Relaxed structures from a DFT study of a Si dangling bond (backed by two Si and one O) near the interface of SiO2 on Si(001) under 1.5% biaxial tension

They can include metastable forms and reference structures, such as a clean host or a free molecule. Learned potentials proposed many of the starting structures, and made any amorphous part.

A periodic cell (H5O69Si133, charge +1), relaxed in r2SCAN:
207
Lattice="11.0519 0 0 0 11.0519 0 0.5807 0.1501 29.684" pbc="T T T"
O 8.46 2.725 0.239
O 2.852 8.288 0.154
Si 1.68 7.196 0.602
Si 4.016 9.373 0.612
Si 7.345 1.599 0.732
Si 4.356 4.145 0.667
Si 7.644 7.52 0.706
Si 9.364 9.294 0.729
Si 9.575 3.814 0.783
Si 1.319 1.133 0.988
Si 2.863 5.525 1.877
Si 8.478 5.606 1.907
Si 5.72 8.305 1.896
Si 5.75 2.811 2.008
Si 0.116 8.326 1.965
Si 2.986 10.985 2.038
Si 8.423 11.024 2.048
Si 0.079 2.723 2.152
Si 4.329 6.875 3.24
Si 4.34 1.413 3.335
Si 1.548 4.168 3.333
Si 7.094 4.235 3.326
Si 9.874 6.881 3.341
Si 1.476 9.678 3.369
Si 6.971 9.706 3.362
Si 9.807 1.27 3.459
Si 2.945 8.272 4.619
Si 8.424 8.287 4.641
Si 5.659 0.03 4.731
Si 2.925 2.775 4.67
Si 8.45 2.798 4.676
Si 0.175 5.521 4.709
Si 5.674 5.548 4.676
Si 0.161 11.019 4.786
Si 1.545 1.398 6.047
Si 7.067 1.416 6.038
Si 9.84 4.139 6.043
Si 4.307 4.16 6.023
Si 1.568 6.915 6.018
Si 7.056 6.926 6.024
Si 4.272 9.67 6.023
Si 9.792 9.635 6.055
Si 0.159 2.762 7.398
Si 5.686 2.789 7.375
Si 2.933 5.538 7.383
Si 8.442 5.528 7.359
Si 0.158 8.272 7.367
Si 5.67 8.307 7.373
Si 2.906 11.053 7.377
Si 8.438 11.065 7.384
Si 4.294 1.399 8.694
Si 9.821 1.383 8.749
Si 1.549 4.145 8.725
Si 7.071 4.16 8.727
Si 4.307 6.925 8.743
Si 9.835 6.889 8.707
Si 1.518 9.671 8.717
Si 7.038 9.697 8.726
Si 8.436 8.278 10.021
Si 2.943 2.771 10.066
Si 8.435 2.778 10.092
Si 5.702 5.539 10.077
Si 11.211 5.512 10.058
Si 2.904 8.312 10.076
Si 11.206 11.041 10.081
Si 5.649 11.097 10.056
Si 1.565 1.376 11.402
Si 7 1.424 11.427
Si 4.33 4.154 11.424
Si 9.839 4.155 11.434
Si 1.54 6.882 11.401
Si 7.086 6.921 11.421
Si 9.792 9.638 11.379
Si 4.27 9.737 11.412
Si 11.247 2.752 12.724
Si 11.149 8.215 12.709
Si 5.677 8.349 12.685
Si 8.358 11.012 12.669
Si 2.967 5.538 12.755
Si 8.466 5.542 12.8
Si 2.912 11.092 12.831
Si 5.669 2.82 12.858
Si 9.764 1.335 13.908
Si 1.469 9.579 14.001
Si 1.602 4.125 14.077
Si 4.352 6.999 14.056
Si 7.008 9.678 14.098
Si 4.288 1.445 14.247
Si 7.092 4.224 14.21
Si 9.831 6.898 14.196
Si 11.056 10.922 15.224
Si 8.54 2.717 15.368
Si 11.289 5.463 15.443
Si 2.871 8.289 15.377
Si 5.845 5.847 15.494
Si 8.399 8.332 15.473
Si 5.693 11.075 15.516
Si 3.104 3.039 15.604
O 1.073 0.913 15.908
Si 10.292 3.689 16.622
Si 7.41 1.174 16.747
Si 4.279 4.716 16.711
Si 1.827 6.651 16.742
Si 4.101 9.765 16.705
Si 9.543 9.919 16.728
Si 0.851 2.034 17.057
O 2.365 2.64 17.068
Si 7.026 7.248 17.058
O 3.061 5.694 17.267
O 8.488 11.082 17.255
H 3.197 10.695 17.443
O 6.885 2.067 18.012
O 5.106 4.069 17.959
H 9.88 4.066 17.99
O 1.056 7.299 18.026
O 10.146 9.125 18.034
Si 5.498 8.671 18.184
O 11.406 1.213 18.361
Si 6.429 3.477 18.673
O 7.659 4.55 18.68
O 9.676 6.562 18.743
Si 10.751 7.793 18.753
Si 8.1 6.119 18.915
O 6.1 9.967 19.021
O 4.907 7.643 19.331
Si 11.133 1.222 19.951
O 5.974 3.159 20.177
O 11.167 8.253 20.249
O 9.535 1.164 20.288
O 0.75 2.584 20.487
O 7.824 6.401 20.506
Si 5.795 10.545 20.512
O 4.838 0.794 20.574
O 0.723 10.902 20.56
O 3.365 2.938 20.743
Si 4.686 7.797 20.935
Si 4.842 2.359 21.002
O 1.74 4.99 21.108
O 7.213 11.005 21.116
Si 11.102 9.566 21.198
Si 1.902 3.364 21.306
O 3.158 7.353 21.251
O 5.043 9.342 21.322
Si 8.761 0.249 21.395
O 9.536 9.882 21.488
O 5.645 6.825 21.797
Si 2.434 6.13 22.032
Si 7.129 6.212 21.964
O 7.078 4.651 22.429
O 5.302 2.591 22.543
O 0.801 9.241 22.586
O 8.857 1.027 22.802
O 1.669 2.894 22.832
O 3.58 5.317 22.844
O 1.399 6.738 23.115
O 7.876 7.059 23.132
Si 6.302 3.567 23.366
H 2.153 3.324 23.543
Si 0.708 8.077 23.7
O 10.233 7.737 24.038
Si 8.188 1.252 24.241
O 7.301 2.608 24.209
O 5.434 4.426 24.438
Si 4.02 5.194 24.38
Si 8.748 7.334 24.466
O 7.302 10.979 24.634
O 2.843 4.279 25.039
O 4.138 6.66 25.042
O 1.417 8.582 25.056
O 9.419 1.494 25.273
O 8.806 5.951 25.331
H 2.938 10.599 25.347
O 8.156 8.563 25.373
O 5.62 8.876 25.436
Si 7.019 9.704 25.611
O 0.741 2.81 25.78
Si 4.679 7.735 26.125
Si 2.272 9.508 26.065
Si 10.327 2.32 26.31
Si 2.021 3.663 26.279
O 9.526 3.684 26.71
O 3.401 8.529 26.748
Si 9.062 5.245 26.76
O 3.033 2.684 27.086
O 6.974 10.387 27.098
O 5.282 4.138 27.189
O 1.578 4.917 27.193
O 5.496 6.847 27.235
O 1.278 10.182 27.175
O 10.635 1.254 27.516
O 5.299 1.458 27.549
O 10.247 6.093 27.524
O 7.659 5.305 27.57
Si 4.487 2.842 27.773
Si 6.069 5.434 27.806
Si 6.196 0.251 28.18
Si 0.567 5.596 28.245
Si 11.395 11.035 28.171
O 10.36 10.034 28.916
O 1.395 6.775 28.998
H 7.905 7.423 28.962
O 5.202 10.314 29.003
O 7.301 0.964 29.126
O 11.159 4.433 29.273
O 1.315 0.605 29.351
O 4.218 3.162 29.36
O 5.793 5.349 29.411

A periodic cell (H5O69Si133, charge +1), relaxed in HSE06:
207
Lattice="11.0519 0 0 0 11.0519 0 0.5807 0.1501 29.684" pbc="T T T"
O 2.857 8.277 0.185
O 8.454 2.721 0.277
Si 1.686 7.184 0.625
Si 4.019 9.364 0.635
Si 4.366 4.136 0.676
Si 7.649 7.514 0.745
Si 7.344 1.589 0.759
Si 9.566 3.81 0.816
Si 9.369 9.287 0.756
Si 1.302 1.112 1.005
Si 2.873 5.517 1.892
Si 8.474 5.599 1.943
Si 5.721 8.298 1.922
Si 5.747 2.801 2.027
Si 0.118 8.312 1.985
Si 2.98 10.971 2.056
Si 8.424 11.015 2.07
Si 0.074 2.715 2.173
Si 4.334 1.404 3.347
Si 1.552 4.16 3.343
Si 7.088 4.225 3.347
Si 4.33 6.866 3.257
Si 9.875 6.873 3.362
Si 1.474 9.667 3.385
Si 6.972 9.699 3.38
Si 9.806 1.262 3.477
Si 2.943 8.262 4.63
Si 2.922 2.766 4.681
Si 8.446 2.787 4.689
Si 0.178 5.511 4.719
Si 5.67 5.54 4.692
Si 8.422 8.278 4.653
Si 5.656 11.075 4.741
Si 0.159 11.009 4.798
Si 7.063 1.408 6.044
Si 9.839 4.13 6.048
Si 4.302 4.151 6.032
Si 1.568 6.905 6.026
Si 7.054 6.918 6.032
Si 4.269 9.661 6.029
Si 1.542 1.389 6.054
Si 9.789 9.627 6.062
Si 0.155 2.753 7.4
Si 5.682 2.78 7.377
Si 2.929 5.529 7.387
Si 8.441 5.518 7.36
Si 0.155 8.262 7.367
Si 5.667 8.299 7.375
Si 2.903 11.043 7.379
Si 8.433 11.056 7.386
Si 4.291 1.391 8.692
Si 9.816 1.374 8.747
Si 1.544 4.137 8.724
Si 7.068 4.151 8.723
Si 4.303 6.917 8.741
Si 9.831 6.881 8.704
Si 1.513 9.661 8.713
Si 7.034 9.689 8.724
Si 8.432 8.27 10.013
Si 2.938 2.762 10.058
Si 8.429 2.768 10.085
Si 5.698 5.53 10.068
Si 11.206 5.505 10.052
Si 2.897 8.303 10.069
Si 11.201 11.032 10.072
Si 5.645 11.089 10.05
Si 1.561 1.366 11.389
Si 6.995 1.415 11.419
Si 4.325 4.146 11.41
Si 9.833 4.148 11.42
Si 1.534 6.875 11.393
Si 7.08 6.914 11.407
Si 9.788 9.63 11.367
Si 4.263 9.729 11.399
Si 11.241 2.744 12.701
Si 2.964 5.529 12.738
Si 11.143 8.21 12.697
Si 5.668 8.34 12.666
Si 8.354 11 12.655
Si 5.661 2.812 12.843
Si 8.458 5.534 12.781
Si 2.905 11.083 12.815
Si 9.763 1.329 13.885
Si 1.594 4.116 14.05
Si 4.346 6.992 14.037
Si 1.465 9.576 13.987
Si 6.997 9.666 14.077
Si 4.279 1.435 14.227
Si 7.083 4.219 14.187
Si 9.819 6.89 14.173
Si 11.042 10.913 15.205
Si 8.532 2.709 15.332
Si 11.283 5.457 15.404
Si 2.868 8.281 15.358
Si 5.836 5.838 15.474
Si 8.375 8.312 15.452
Si 5.685 11.065 15.491
Si 3.087 3.028 15.578
O 1.046 0.884 15.927
Si 10.28 3.687 16.578
Si 7.403 1.169 16.712
Si 4.265 4.704 16.681
Si 1.816 6.64 16.71
Si 4.102 9.755 16.686
Si 9.52 9.902 16.69
Si 0.833 2.036 17.044
O 2.347 2.633 17.035
Si 7.011 7.233 17.05
O 3.049 5.683 17.23
O 8.476 11.073 17.212
H 3.197 10.684 17.417
O 5.1 4.062 17.924
H 9.856 4.081 17.936
O 6.879 2.069 17.97
O 1.034 7.282 17.988
O 10.132 9.105 17.986
Si 5.489 8.663 18.176
O 11.386 1.264 18.372
Si 6.416 3.467 18.644
O 7.644 4.541 18.668
O 9.661 6.559 18.732
Si 10.739 7.786 18.72
Si 8.092 6.104 18.909
O 6.088 9.956 19.014
O 4.9 7.641 19.326
Si 11.121 1.238 19.959
O 5.95 3.14 20.14
O 11.167 8.265 20.204
O 9.527 1.177 20.305
O 0.738 2.586 20.521
O 7.827 6.374 20.502
Si 5.789 10.535 20.502
O 0.71 10.908 20.54
O 4.829 0.779 20.564
O 3.353 2.921 20.75
Si 4.691 7.791 20.93
Si 4.832 2.344 20.985
O 1.744 4.982 21.136
O 7.207 10.999 21.1
Si 11.093 9.566 21.163
Si 1.901 3.356 21.329
O 3.17 7.339 21.253
O 5.042 9.335 21.316
Si 8.753 0.238 21.389
O 9.526 9.872 21.448
O 5.662 6.83 21.788
Si 2.438 6.131 22.045
Si 7.137 6.201 21.961
O 7.063 4.644 22.432
O 5.31 2.576 22.518
O 0.782 9.239 22.554
O 8.849 0.977 22.814
O 1.682 2.882 22.853
O 3.578 5.326 22.866
O 1.401 6.756 23.114
O 7.894 7.035 23.131
Si 6.295 3.548 23.356
H 2.146 3.328 23.564
Si 0.704 8.096 23.686
O 10.236 7.75 24.043
Si 8.187 1.237 24.247
O 7.298 2.589 24.188
O 5.415 4.381 24.436
Si 4.021 5.18 24.396
Si 8.756 7.33 24.466
O 7.301 10.977 24.671
O 1.419 8.626 25.027
O 2.83 4.289 25.058
O 4.171 6.639 25.059
O 9.421 1.503 25.267
O 8.831 5.955 25.339
O 8.149 8.555 25.367
H 2.956 10.614 25.392
O 5.621 8.869 25.474
Si 7.021 9.695 25.636
O 0.749 2.798 25.808
Si 4.68 7.72 26.146
Si 2.271 9.51 26.071
Si 10.328 2.312 26.316
Si 2.029 3.653 26.3
O 9.531 3.679 26.713
O 3.385 8.505 26.74
Si 9.076 5.243 26.765
O 3.061 2.68 27.085
O 6.979 10.372 27.126
O 5.312 4.123 27.204
O 1.585 4.886 27.238
O 1.272 10.166 27.189
O 5.487 6.834 27.262
O 10.625 1.23 27.51
O 10.263 6.078 27.533
O 5.31 1.446 27.575
O 7.67 5.316 27.568
Si 4.506 2.835 27.785
Si 6.082 5.427 27.82
Si 6.204 0.239 28.206
Si 11.391 11.024 28.179
Si 0.571 5.582 28.273
O 10.368 10.028 28.945
O 1.403 6.755 29.025
H 7.921 7.409 29.003
O 5.21 10.307 29.033
O 7.302 0.953 29.155
O 11.144 4.439 29.31
O 1.308 0.614 29.353
O 4.227 3.161 29.367
O 5.812 5.331 29.423

A periodic cell (H5O69Si133, net moment 1 μB), relaxed in HSE06:
207
Lattice="11.0519 0 0 0 11.0519 0 0.5807 0.1501 29.684" pbc="T T T"
O 2.866 8.297 0.199
O 8.452 2.738 0.298
Si 1.701 7.202 0.641
Si 4.423 4.172 0.673
Si 3.997 9.421 0.667
Si 1.459 1.322 0.764
Si 7.354 1.599 0.784
Si 7.639 7.518 0.784
Si 9.357 9.284 0.772
Si 9.583 3.807 0.862
Si 2.881 5.514 1.889
Si 5.702 8.319 1.936
Si 5.75 2.808 2.049
Si 8.471 5.597 1.971
Si 0.121 8.322 1.997
Si 2.891 11.023 2.03
Si 0.094 2.644 2.146
Si 8.431 11.022 2.092
Si 4.309 1.389 3.325
Si 1.527 4.139 3.312
Si 4.32 6.871 3.266
Si 7.087 4.224 3.374
Si 9.878 6.88 3.371
Si 1.494 9.677 3.381
Si 6.968 9.707 3.389
Si 9.805 1.289 3.485
Si 2.922 8.256 4.636
Si 5.639 0.032 4.737
Si 2.914 2.769 4.663
Si 8.434 2.776 4.709
Si 0.182 5.502 4.712
Si 5.66 5.543 4.7
Si 8.42 8.284 4.658
Si 0.153 11.009 4.787
Si 1.536 1.39 6.043
Si 4.286 4.147 6.03
Si 9.835 4.13 6.047
Si 1.561 6.894 6.031
Si 7.05 6.921 6.035
Si 4.259 9.659 6.024
Si 7.042 1.409 6.055
Si 9.788 9.634 6.063
Si 0.151 2.752 7.397
Si 5.663 2.78 7.383
Si 2.92 5.522 7.393
Si 8.436 5.518 7.359
Si 0.147 8.259 7.366
Si 5.659 8.302 7.375
Si 2.895 11.045 7.373
Si 8.423 11.056 7.386
Si 4.277 1.389 8.695
Si 9.809 1.375 8.744
Si 1.536 4.131 8.728
Si 7.059 4.151 8.721
Si 4.295 6.916 8.739
Si 9.823 6.882 8.706
Si 1.506 9.661 8.709
Si 7.027 9.688 8.726
Si 8.423 8.268 10.015
Si 2.926 2.757 10.064
Si 8.421 2.768 10.083
Si 5.691 5.53 10.068
Si 11.198 5.503 10.052
Si 2.89 8.303 10.067
Si 11.193 11.031 10.07
Si 5.636 11.089 10.05
Si 1.55 1.363 11.393
Si 6.988 1.414 11.418
Si 4.317 4.144 11.409
Si 9.824 4.147 11.419
Si 1.527 6.874 11.392
Si 7.071 6.912 11.409
Si 9.78 9.63 11.367
Si 4.254 9.728 11.399
Si 11.231 2.743 12.702
Si 2.956 5.529 12.737
Si 11.136 8.21 12.696
Si 5.66 8.339 12.666
Si 8.347 11 12.655
Si 5.653 2.811 12.842
Si 8.449 5.532 12.781
Si 2.897 11.08 12.817
Si 9.755 1.328 13.888
Si 1.585 4.115 14.049
Si 4.337 6.991 14.038
Si 1.457 9.574 13.989
Si 6.988 9.665 14.077
Si 4.271 1.434 14.227
Si 7.074 4.217 14.187
Si 9.812 6.89 14.172
Si 11.034 10.911 15.207
Si 8.523 2.708 15.334
Si 11.276 5.457 15.404
Si 2.86 8.28 15.36
Si 5.828 5.836 15.474
Si 8.367 8.31 15.451
Si 5.677 11.064 15.491
Si 3.079 3.028 15.576
O 1.038 0.878 15.937
Si 10.272 3.687 16.576
Si 7.395 1.167 16.712
Si 4.257 4.703 16.68
Si 1.809 6.638 16.711
Si 4.098 9.751 16.688
Si 9.511 9.9 16.689
Si 0.825 2.038 17.043
O 2.34 2.634 17.036
Si 7.005 7.229 17.049
O 3.04 5.68 17.235
O 8.468 11.071 17.216
H 3.196 10.678 17.428
O 5.091 4.058 17.924
H 9.853 4.079 17.937
O 6.87 2.065 17.974
O 1.027 7.279 17.991
O 10.124 9.104 17.987
Si 5.486 8.657 18.174
O 11.379 1.275 18.377
Si 6.406 3.465 18.645
O 7.636 4.538 18.669
O 9.654 6.557 18.735
Si 10.731 7.785 18.72
Si 8.083 6.101 18.911
O 6.089 9.948 19.014
O 4.897 7.637 19.327
Si 11.118 1.239 19.964
O 5.94 3.14 20.141
O 11.158 8.265 20.204
O 9.525 1.177 20.311
O 0.739 2.58 20.536
O 7.823 6.367 20.506
Si 5.791 10.528 20.502
O 0.708 10.906 20.533
O 4.831 0.773 20.56
O 3.35 2.906 20.768
Si 4.689 7.786 20.931
Si 4.834 2.335 20.992
O 1.751 4.977 21.128
O 7.209 10.991 21.099
Si 11.094 9.566 21.165
Si 1.901 3.354 21.343
O 3.166 7.338 21.25
O 5.042 9.33 21.317
Si 8.752 0.239 21.399
O 9.529 9.875 21.456
O 5.659 6.824 21.788
Si 2.432 6.13 22.044
Si 7.134 6.194 21.967
O 7.057 4.637 22.434
O 5.322 2.558 22.52
O 0.796 9.242 22.547
O 8.84 0.984 22.817
O 1.674 2.898 22.869
O 3.57 5.334 22.872
O 1.376 6.75 23.092
O 7.891 7.03 23.133
Si 6.293 3.54 23.365
H 2.108 3.361 23.589
Si 0.704 8.097 23.68
O 10.226 7.778 24.02
O 7.3 2.59 24.199
Si 8.202 1.245 24.265
O 5.398 4.372 24.427
Si 4.014 5.19 24.404
Si 8.76 7.33 24.468
O 7.328 10.98 24.695
O 1.437 8.602 25.014
O 2.808 4.321 25.065
O 4.192 6.651 25.054
O 9.452 1.528 25.251
O 8.868 5.948 25.321
O 8.144 8.544 25.372
H 2.922 10.614 25.424
O 5.621 8.893 25.476
Si 7.031 9.698 25.66
O 0.785 2.783 25.857
Si 2.247 9.496 26.092
Si 4.689 7.735 26.15
Si 10.35 2.303 26.341
Si 2.064 3.651 26.334
O 9.555 3.681 26.714
O 3.382 8.5 26.741
Si 9.122 5.252 26.76
O 3.149 2.698 27.058
O 5.394 4.155 27.17
O 1.208 10.111 27.18
O 6.999 10.359 27.15
O 1.628 4.863 27.295
O 5.519 6.857 27.251
O 10.602 1.197 27.511
O 5.382 1.46 27.537
O 10.325 6.089 27.49
O 7.723 5.364 27.564
Si 4.597 2.86 27.759
Si 6.134 5.459 27.82
Si 6.226 0.246 28.224
Si 11.36 10.984 28.209
Si 0.597 5.59 28.296
O 10.298 9.985 28.93
O 1.425 6.774 29.03
H 7.925 7.413 29.038
O 5.211 10.336 29.045
O 7.32 0.96 29.174
O 4.363 3.204 29.327
O 11.115 4.481 29.331
O 1.259 0.517 29.372
O 5.866 5.377 29.421

A periodic cell (H5O69Si133, charge -1), relaxed in HSE06:
207
Lattice="11.0519 0 0 0 11.0519 0 0.5807 0.1501 29.684" pbc="T T T"
O 2.878 8.29 0.207
O 8.459 2.743 0.309
Si 4.39 4.156 0.696
Si 1.705 7.207 0.663
Si 4.003 9.417 0.698
Si 7.368 1.601 0.801
Si 7.684 7.548 0.79
Si 9.439 9.344 0.807
Si 9.603 3.797 0.886
Si 0.796 0.584 1.125
Si 2.888 5.524 1.918
Si 5.726 8.322 1.946
Si 8.489 5.6 1.978
Si 0.15 8.342 2.033
Si 2.89 11.028 2.02
Si 0.145 2.639 2.116
Si 5.751 2.807 2.057
Si 8.47 11.044 2.115
Si 4.315 1.374 3.319
Si 1.521 4.147 3.315
Si 4.34 6.881 3.283
Si 7.099 4.227 3.379
Si 9.899 6.873 3.38
Si 1.547 9.669 3.395
Si 6.982 9.723 3.393
Si 9.832 1.338 3.479
Si 5.65 0.039 4.746
Si 2.921 2.769 4.653
Si 8.44 2.785 4.727
Si 0.198 5.504 4.731
Si 5.673 5.542 4.703
Si 2.945 8.244 4.675
Si 8.436 8.29 4.655
Si 0.169 11.015 4.753
Si 1.543 1.387 6.034
Si 4.294 4.144 6.027
Si 7.064 6.926 6.034
Si 9.81 9.647 6.05
Si 4.281 9.661 6.039
Si 7.05 1.413 6.066
Si 9.843 4.138 6.059
Si 1.576 6.888 6.054
Si 0.163 2.749 7.396
Si 5.67 2.782 7.387
Si 2.931 5.513 7.403
Si 8.448 5.527 7.365
Si 0.158 8.27 7.365
Si 5.678 8.304 7.381
Si 2.904 11.05 7.373
Si 8.44 11.058 7.383
Si 4.283 1.393 8.698
Si 9.821 1.375 8.744
Si 1.546 4.125 8.732
Si 7.067 4.155 8.721
Si 4.308 6.916 8.74
Si 9.834 6.893 8.706
Si 1.516 9.667 8.71
Si 7.046 9.69 8.727
Si 11.208 5.505 10.048
Si 8.437 8.274 10.021
Si 5.647 11.091 10.047
Si 2.933 2.754 10.071
Si 8.431 2.77 10.081
Si 5.701 5.532 10.071
Si 2.9 8.305 10.065
Si 11.204 11.034 10.072
Si 1.558 1.363 11.399
Si 6.997 1.415 11.416
Si 4.326 4.146 11.41
Si 9.832 4.15 11.417
Si 1.536 6.875 11.389
Si 7.082 6.915 11.41
Si 9.792 9.634 11.372
Si 4.264 9.73 11.396
Si 11.238 2.746 12.703
Si 2.964 5.529 12.736
Si 11.145 8.209 12.695
Si 5.667 8.341 12.665
Si 8.355 11.003 12.657
Si 5.662 2.811 12.841
Si 8.458 5.533 12.781
Si 2.906 11.079 12.818
Si 9.761 1.332 13.889
Si 1.592 4.117 14.049
Si 4.343 6.993 14.036
Si 1.464 9.574 13.988
Si 6.994 9.667 14.075
Si 4.278 1.435 14.226
Si 7.082 4.217 14.185
Si 9.819 6.89 14.171
Si 11.04 10.912 15.203
Si 8.528 2.709 15.335
Si 11.281 5.457 15.405
Si 2.862 8.278 15.358
Si 8.373 8.31 15.449
Si 5.833 5.836 15.471
Si 5.683 11.065 15.491
Si 3.085 3.029 15.574
O 1.045 0.874 15.941
Si 10.278 3.688 16.577
Si 7.401 1.167 16.711
Si 4.261 4.705 16.676
Si 1.813 6.637 16.711
Si 4.1 9.75 16.681
Si 9.515 9.9 16.684
Si 0.831 2.039 17.039
O 2.346 2.634 17.037
Si 7.01 7.227 17.046
O 3.046 5.681 17.238
O 8.474 11.071 17.219
H 3.204 10.672 17.434
O 5.096 4.059 17.922
H 9.864 4.075 17.942
O 6.877 2.064 17.976
O 1.029 7.275 17.995
O 10.128 9.103 17.985
Si 5.485 8.651 18.163
O 11.384 1.276 18.375
Si 6.41 3.464 18.642
O 7.639 4.538 18.675
O 9.653 6.558 18.74
Si 10.732 7.784 18.718
Si 8.081 6.104 18.915
O 6.083 9.945 19.003
O 4.896 7.633 19.319
Si 11.111 1.239 19.958
O 5.938 3.138 20.137
O 11.155 8.266 20.202
O 9.516 1.175 20.295
O 4.824 0.774 20.546
O 0.726 2.579 20.538
O 7.819 6.368 20.511
Si 5.78 10.528 20.487
O 0.7 10.907 20.53
O 3.34 2.898 20.74
Si 4.681 7.787 20.921
Si 4.824 2.336 20.979
O 1.755 4.972 21.103
O 7.199 10.987 21.079
O 3.157 7.338 21.234
Si 11.084 9.568 21.161
Si 1.898 3.352 21.331
O 5.026 9.334 21.302
Si 8.739 0.241 21.384
O 9.519 9.878 21.445
O 5.652 6.835 21.784
Si 2.422 6.128 22.026
Si 7.125 6.201 21.973
O 7.034 4.643 22.434
O 5.294 2.567 22.509
O 0.783 9.245 22.543
O 8.812 0.993 22.794
O 1.687 2.901 22.859
O 3.557 5.347 22.868
O 1.337 6.739 23.045
O 7.882 7.034 23.139
Si 6.264 3.546 23.362
H 2.098 3.376 23.587
Si 0.693 8.086 23.665
O 10.216 7.782 24.016
Si 8.185 1.253 24.25
O 7.268 2.588 24.183
O 5.371 4.372 24.426
Si 3.992 5.202 24.407
Si 8.75 7.339 24.478
O 7.322 10.985 24.687
O 4.191 6.662 25.045
O 1.468 8.558 24.98
O 2.777 4.344 25.057
O 9.447 1.569 25.198
O 8.852 5.963 25.333
O 8.144 8.563 25.372
H 2.942 10.58 25.361
O 5.625 8.89 25.489
Si 7.026 9.712 25.672
O 0.767 2.808 25.844
Si 2.252 9.485 26.054
Si 4.687 7.732 26.161
Si 10.332 2.32 26.32
Si 2.047 3.666 26.338
O 9.533 3.692 26.702
O 3.377 8.501 26.737
Si 9.109 5.262 26.776
O 3.139 2.708 27.033
O 1.177 10.117 27.082
O 6.994 10.387 27.149
O 5.379 4.134 27.195
O 1.618 4.88 27.297
O 5.501 6.839 27.255
O 10.551 1.181 27.449
O 10.318 6.097 27.494
O 5.352 1.456 27.582
O 7.704 5.364 27.569
Si 4.557 2.852 27.794
Si 6.115 5.442 27.841
Si 11.412 11.033 28.151
Si 6.221 0.249 28.254
Si 0.59 5.601 28.313
O 1.425 6.778 29.047
O 10.408 10.041 28.966
O 1.422 0.696 29.13
H 7.922 7.405 29.059
O 5.235 10.31 29.064
O 7.327 0.967 29.184
O 11.101 4.488 29.33
O 4.282 3.206 29.351
O 5.842 5.355 29.435
